Relaxed structures: P4/nmm ZrS(001) on P-31m CaSb2O6(10-12)

4 cells of ZrS(001) on 1 of CaSb2O6(10-12), with [110] along [1-210]; the film is strained by +3.4% and +2.1% in the plane and −3.5% along its normal. The learned potential PET-MAD placed the film on the substrate, for up to three pairs of terminations. DFT then relaxed up to 6 Å on each side of the interface, with the rest of the substrate held and the rest of the film rigid, and the same atoms of each slab alone.

The interface (9 Ca, 54 O, 24 S, 18 Sb and 24 Zr atoms), relaxed in r2SCAN+rVV10:
129
Lattice="5.2529 0 0 0 10.3765 0 0 0 50.4" pbc="T T F"
O 0.465 4.649 7.545
O 4.795 1.276 7.713
Sb 0.31 2.856 8.316
O 3.603 6.506 8.322
Ca 5.187 9.666 8.736
O 1.991 2.406 8.923
O 0.934 7.487 8.872
Sb 5.198 5.731 9.159
O 4.58 3.854 9.696
O 3.241 9.002 9.733
Sb 2.6 7.085 9.912
O 1.619 5.382 10.21
O 0.94 0.024 10.637
Ca 2.639 3.29 10.836
O 4.266 6.444 10.821
O 3.605 1.064 11.2
Sb 2.615 9.729 11.493
O 1.91 7.878 11.636
O 0.698 2.525 12.032
Sb 5.244 0.677 12.26
O 4.281 9.319 12.513
O 3.606 4.025 12.834
Ca 5.237 7.164 12.909
O 1.66 0.017 13.129
O 0.966 5.055 13.403
Sb 0 3.338 13.706
O 4.559 1.484 13.934
O 3.32 6.522 14.208
Sb 2.626 4.668 14.435
O 1.66 2.952 14.738
O 0.966 7.99 15.012
Ca 2.626 0.809 15.164
O 4.287 4.005 15.316
O 3.593 9.044 15.59
Sb 2.626 7.327 15.893
O 1.933 5.473 16.121
O 0.694 0.135 16.395
Sb 0 8.657 16.623
O 4.287 6.94 16.926
O 3.593 1.602 17.2
Ca 0 4.798 17.352
O 1.66 7.994 17.504
O 0.966 2.656 17.778
Sb 0 0.939 18.081
O 4.559 9.462 18.309
O 3.32 4.123 18.582
Sb 2.626 2.269 18.81
O 1.66 0.552 19.113
O 0.966 5.591 19.387
Ca 2.626 8.787 19.539
O 4.287 1.606 19.691
O 3.593 6.645 19.965
Sb 2.626 4.928 20.268
O 1.933 3.074 20.496
O 0.694 8.112 20.77
Sb 0 6.258 20.997
O 4.287 4.541 21.301
O 3.574 9.622 21.569
Ca 5.228 2.439 21.763
O 1.657 5.59 21.88
O 0.935 0.298 22.193
Sb 5.237 8.928 22.424
O 4.549 7.077 22.664
O 3.308 1.766 23.056
Sb 2.613 10.285 23.187
O 1.622 8.572 23.495
O 0.85 3.077 23.913
Ca 2.587 6.424 23.932
O 4.259 9.551 24.036
O 3.54 4.27 24.424
Sb 2.556 2.581 24.758
O 2.047 0.639 24.95
O 0.871 5.576 25.141
Sb 5.199 3.926 25.53
Ca 5.222 0.297 25.753
O 4.151 2.26 25.867
Sb 4.817 6.913 26.123
O 1.488 3.007 26.435
O 2.509 7.913 26.451
O 4.39 5.036 27
O 0.124 9.542 27.547
Zr 1.542 8.047 28.004
S 4.465 2.486 28.853
S 1.718 5.409 28.908
S 2.237 0.139 29.043
Zr 1.792 2.783 29.212
Zr 4.377 5.028 29.215
S 4.077 7.701 29.286
Zr 4.79 10.324 29.326
Zr 4.789 2.675 31.446
Zr 1.791 5.003 31.475
Zr 1.697 10.271 31.543
Zr 4.76 7.941 31.672
S 2.119 2.493 31.863
S 4.454 5.248 31.86
S 2.034 7.69 31.941
S 4.381 0.099 31.961
S 4.533 2.592 34.237
S 1.907 5.186 34.237
S 4.533 7.78 34.237
S 1.907 10.375 34.237
Zr 4.534 -0.001 34.692
Zr 1.907 2.594 34.692
Zr 4.534 5.188 34.692
Zr 1.907 7.782 34.692
Zr 4.529 2.592 36.865
Zr 1.903 5.186 36.865
Zr 4.529 7.78 36.865
Zr 1.903 10.375 36.865
S 1.902 2.589 37.319
S 4.528 5.183 37.319
S 1.902 7.777 37.319
S 4.528 10.372 37.319
S 4.537 2.576 39.61
S 1.91 5.171 39.61
S 4.537 7.765 39.61
S 1.91 10.359 39.61
Zr 1.91 2.576 40.209
Zr 4.537 5.17 40.209
Zr 1.91 7.764 40.209
Zr 4.537 10.358 40.209
Zr 4.515 2.572 42.19
Zr 1.888 5.166 42.19
Zr 4.515 7.76 42.19
Zr 1.888 10.354 42.19
S 1.888 2.569 42.858
S 4.514 5.163 42.858
S 1.888 7.757 42.858
S 4.514 10.351 42.858

The slab of P-31m CaSb2O6(10-12) alone (9 Ca, 54 O and 18 Sb atoms), relaxed in r2SCAN+rVV10:
81
Lattice="5.2529 0 0 0 10.3765 0 0 0 33.6" pbc="T T F"
O 0.465 4.649 6.991
O 4.795 1.276 7.159
Sb 0.31 2.856 7.762
O 3.603 6.506 7.767
Ca 5.187 9.666 8.182
O 0.934 7.487 8.318
O 1.991 2.406 8.369
Sb 5.198 5.731 8.605
O 4.58 3.854 9.141
O 3.241 9.002 9.178
Sb 2.6 7.085 9.357
O 1.619 5.382 9.656
O 0.94 0.024 10.083
Ca 2.639 3.29 10.282
O 4.266 6.444 10.266
O 3.605 1.064 10.645
Sb 2.615 9.729 10.939
O 1.91 7.878 11.082
O 0.698 2.525 11.478
Sb 5.244 0.677 11.706
O 4.281 9.319 11.959
O 3.606 4.025 12.28
Ca 5.237 7.164 12.355
O 1.66 0.017 12.575
O 0.966 5.055 12.848
Sb 0 3.338 13.152
O 4.559 1.484 13.379
O 3.32 6.522 13.653
Sb 2.626 4.668 13.881
O 1.66 2.952 14.184
O 0.966 7.99 14.458
Ca 2.626 0.809 14.61
O 4.287 4.005 14.762
O 3.593 9.044 15.036
Sb 2.626 7.327 15.339
O 1.933 5.473 15.567
O 0.694 0.135 15.841
Sb 0 8.657 16.068
O 4.287 6.94 16.372
O 3.593 1.602 16.645
Ca 0 4.798 16.797
O 1.66 7.994 16.949
O 0.966 2.656 17.223
Sb 0 0.939 17.526
O 4.559 9.462 17.754
O 3.32 4.123 18.028
Sb 2.626 2.269 18.256
O 1.66 0.552 18.559
O 0.966 5.591 18.833
Ca 2.626 8.787 18.985
O 4.287 1.606 19.137
O 3.593 6.645 19.411
Sb 2.626 4.928 19.714
O 1.933 3.074 19.942
O 0.694 8.112 20.215
Sb 0 6.258 20.443
O 4.287 4.541 20.746
O 3.595 9.599 21.049
Ca 0.012 2.428 21.249
O 1.645 5.569 21.311
O 0.98 0.276 21.646
Sb 0.011 8.923 21.894
O 4.559 7.075 22.113
O 3.335 1.718 22.523
Sb 2.638 10.244 22.676
O 1.647 8.534 22.958
O 0.988 3.154 23.328
Ca 2.613 6.307 23.307
O 4.317 9.573 23.523
O 3.632 4.207 23.938
Sb 2.65 2.512 24.24
O 2.009 0.597 24.429
O 0.67 5.735 24.448
Sb 0.053 3.86 24.983
O 3.275 7.184 25.218
O 4.314 2.114 25.282
Ca 0.063 10.291 25.442
O 1.644 3.094 25.822
Sb 4.944 6.725 25.835
O 0.465 8.291 26.448
O 4.785 4.936 26.6

The strained slab of P4/nmm ZrS(001) alone (24 S and 24 Zr atoms), relaxed in r2SCAN+rVV10:
48
Lattice="5.2529 0 0 0 10.3765 0 0 0 28" pbc="T T F"
S 1.776 0.094 6.946
S 4.402 2.689 6.946
S 1.77 5.282 6.946
S 4.396 7.877 6.946
Zr 4.398 0.099 7.598
Zr 1.772 2.692 7.599
Zr 4.39 5.287 7.599
Zr 1.763 7.88 7.599
Zr 1.803 0.072 9.638
Zr 4.431 2.664 9.639
Zr 1.815 5.259 9.639
Zr 4.439 7.852 9.638
S 4.429 0.07 10.142
S 1.805 2.666 10.142
S 4.44 5.259 10.142
S 1.812 7.854 10.142
S 1.79 0.086 12.469
S 4.417 2.68 12.469
S 1.79 5.274 12.469
S 4.417 7.868 12.469
Zr 4.417 0.087 12.924
Zr 1.791 2.681 12.924
Zr 4.417 5.275 12.924
Zr 1.791 7.869 12.924
Zr 1.786 0.085 15.097
Zr 4.413 2.68 15.097
Zr 1.786 5.274 15.097
Zr 4.413 7.868 15.097
S 4.412 0.083 15.55
S 1.785 2.677 15.55
S 4.412 5.271 15.55
S 1.785 7.865 15.55
S 1.794 0.07 17.842
S 4.42 2.664 17.842
S 1.794 5.258 17.842
S 4.42 7.852 17.842
Zr 4.42 0.069 18.441
Zr 1.793 2.663 18.441
Zr 4.42 5.257 18.441
Zr 1.793 7.851 18.441
Zr 1.771 0.065 20.422
Zr 4.398 2.659 20.422
Zr 1.771 5.253 20.422
Zr 4.398 7.848 20.422
S 4.398 0.062 21.09
S 1.771 2.656 21.09
S 4.398 5.251 21.09
S 1.771 7.845 21.09
